Computed properties of LiFeHfTiO6 (R3)

This crystal was built from LiFeTi2O6 (R3; itself a constructed crystal) by replacing 50% of the Ti by Hf in an ordered pattern.

How was it computed?
We optimised the atoms and lattice with plane-wave HSE06 in our DFT code, keeping the symmetry. We then ran PBEsol+SOC (VASP) on the result. For comparison we relaxed it with r2SCAN (our DFT code).

Computing times, on virtual CPUs of a shared AMD EPYC server
Method | k-points | One run
HSE06 (our DFT code) | 4×4×4 | 95 s on 2 CPUs
r2SCAN (our DFT code) | 6×6×6 | 1.7 min on 1 CPU
PBEsol+SOC (VASP) | 6×6×6 | not given
MS2 (GPAW) | 6×6×6 | not given
TASK (VASP) | 6×6×6 | not given
PBEsol+DMFT (w2dynamics) | 8×8×8 | not given
One run is the wall time to compute the 10-atom cell from scratch, at fixed geometry with those k-points, plus any analysis of its bands, orbitals and charges, which differs between methods. Semilocal runs correct the energies, forces and stresses of HSE06 (our DFT code) for a coarse k-mesh, and a single run's time leaves them out. DMFT's k-points and times are for primitive cells, which can have fewer atoms, and one run covers its bands and all the iterations of its loop.

Bulk LiFeHfTiO6 was computed with parallel spins. At its relaxed geometry under PBEsol, the lower of two antiparallel starts ends within 15 meV per magnetic atom, so the true order is left open.

Where are the atoms?
The crystal is trigonal (R3). Its primitive cell in extended XYZ format, in Å:
10
Lattice="2.5853 1.4926 4.6125 -2.5853 1.4926 4.6125 0 -2.9853 4.6125" pbc="T T T"
Li 0 0 0.057
O -1.009 1.587 6.209
O 1.879 0.08 6.209
O -0.87 -1.668 6.209
O 0.578 -1.435 8.442
O -1.532 0.217 8.442
O 0.954 1.218 8.442
Hf 0 0 6.951
Ti 0 0 2.997
Fe 0 0 9.911

What does the calculation predict?
Property | Method and value
Band gap (eV) | HSE06 gives 3.82, r2SCAN gives 1.96, PBEsol+SOC gives 0.82
Formation energy (eV/atom) | HSE06 gives −2.766, r2SCAN gives −2.841
Spin moment per atom (μB) | HSE06 gives 0.50, r2SCAN gives 0.50, PBEsol+SOC gives 0.50
Volume per atom (Å³) | HSE06 gives 10.68, r2SCAN gives 10.69

Dynamical mean-field theory (PBEsol+DMFT in w2dynamics; U = 7.2 eV and J = 0.82 eV on Fe d; a static U of 8 eV on O p) describes the paramagnet at 600 K. Such results depend on U and J, and a gap is typically 0.6 eV off. The paramagnet is an insulator, whose states are 41% Fe d just below the gap and 2% just above. It has a gap of about 2.9 eV and unscreened d moments of up to 4.7 μB.

What is known of its stability?
At 0 K, PBEsol in our DFT code finds no imaginary vibration at the zone centre. Its HSE06 energy of mixing from LiFeTi2O6 and LiFeHf2O6 in the R3 structure is +5 meV/atom.